Relaxed structures: Fm-3m LaSe(100) on Fm-3m LaP(100)

1 cell of LaSe(100) on 1 of LaP(100), with [01-1] along [011]; the film is strained by −0.5% and −0.5% in the plane and +0.4% along its normal. The learned potential PET-MAD placed the film on the substrate, for up to three pairs of terminations. DFT then relaxed up to 6 Å on each side of the interface, with the rest of the substrate held and the rest of the film rigid, and the same atoms of each slab alone.

The interface (12 La, 8 P and 4 Se atoms), relaxed in r2SCAN+rVV10:
24
Lattice="4.2778 0 0 0 4.2778 0 0 0 48" pbc="T T F"
P 4.277 0.009 7.332
La 2.141 2.151 7.383
La 0.003 0.008 10.327
P 2.133 2.144 10.294
P 0 0 13.307
La 2.139 2.139 13.307
La 0 0 16.332
P 2.139 2.139 16.332
P 0 0 19.357
La 2.139 2.139 19.357
La 0 0 22.381
P 2.139 2.139 22.381
La 2.14 2.134 25.373
P 0.002 4.273 25.413
La 0.003 4.269 28.344
P 2.142 2.13 28.462
La 2.144 2.126 31.375
Se 0.005 4.265 31.469
Se 2.145 2.122 34.455
La 0.006 4.261 34.559
Se 0.006 4.26 37.505
La 2.145 2.12 37.55
La 0.005 4.265 40.41
Se 2.145 2.126 40.711

The strained slab of Fm-3m LaSe(100) alone (4 La and 4 Se atoms), relaxed in r2SCAN+rVV10:
8
Lattice="4.2778 0 0 0 4.2778 0 0 0 22.4" pbc="T T F"
Se 0.007 4.251 6.492
La 2.146 2.112 6.832
Se 2.147 2.109 9.73
La 0.008 4.248 9.666
La 2.148 2.107 12.734
Se 0.009 4.246 12.689
La 0.007 4.251 15.594
Se 2.147 2.112 15.895
